Relaxed point defects in SbVO4 (I41/amd)

Each is one defect in a periodic cell, named by the atoms that it adds and removes. Nearby atoms may have rearranged, and its site needn't be the most stable one. Unless it was free, the lattice is the bulk crystal's, which may come from another functional.

One V vacancy (O48Sb12V11, net moment 1 μB), relaxed in r2SCAN:
71
Lattice="-7.1292 7.1292 0 3.5646 -3.5646 -9.5607 -17.823 3.5646 3.1869" pbc="T T T"
Sb -3.411 1.531 -8.998
V 0.021 -1.909 -8.748
O -3.372 -0.37 -8.357
O -0.028 -0.548 -7.803
O -7.145 -0.428 -7.746
O -7.123 4.059 -7.506
V -3.453 -1.743 -7.245
Sb -7.3 1.5 -7.19
O -4.19 4.178 -7.142
O -11.851 2.202 -6.807
O -2.184 1.844 -6.714
O -9.326 1.408 -6.638
O -4.834 1.352 -6.569
O -11.88 5.381 -6.292
O -9.275 5.232 -6.13
O -16.559 5.418 -6.099
O -19.071 4.853 -5.962
V -10.749 1.53 -5.69
Sb -14.406 1.597 -5.719
V -3.52 1.642 -5.651
Sb -7.084 5.211 -5.65
Sb -14.523 5.116 -5.506
O -11.35 0.098 -5.068
O -7.301 0.705 -5.058
O -7.215 3.33 -4.878
O -14.633 3.28 -4.818
O -3.2 0.317 -4.555
O -3.753 2.904 -4.437
O -10.605 2.521 -4.27
Sb -18.034 5.355 -4.192
V -7.304 1.921 -3.917
Sb -10.328 5.517 -3.942
O -8.264 5.531 -3.652
O -15.352 5.507 -3.503
O -12.755 5.3 -3.429
O -15.424 1.433 -2.936
O -5.969 1.726 -2.849
O -8.632 1.831 -2.767
Sb -3.166 2.066 -2.641
V -6.863 5.778 -2.59
O -17.66 6.969 -2.455
O -12.544 1.727 -2.422
Sb -10.616 1.832 -2.395
V -14.059 5.3 -2.438
O -10.37 6.326 -2.01
O -10.619 3.721 -1.87
O -17.897 4.504 -1.644
O -14.221 3.86 -1.443
O -6.827 4.513 -1.368
Sb -14.162 1.879 -1.293
O -13.95 6.626 -1.264
Sb -6.753 1.506 -0.897
V -17.744 5.955 -0.947
V -10.471 5.095 -0.813
O -23.437 9.199 -0.645
O -10.21 1.482 -0.48
O -4.844 1.474 -0.323
O -2.045 1.59 -0.077
O -16.339 5.991 0.045
O -19.171 6.321 -0.036
O -9.105 4.969 0.155
O -11.705 5.32 0.333
O -12.829 2.03 0.49
Sb -14.572 5.586 0.824
V -18.333 8.876 0.929
O -14.191 7.614 1.148
O -21.577 7.344 1.345
O -17.728 3.619 1.356
O -14.974 2.982 1.609
O -18.133 7.691 2.103
V -21.458 8.784 2.298
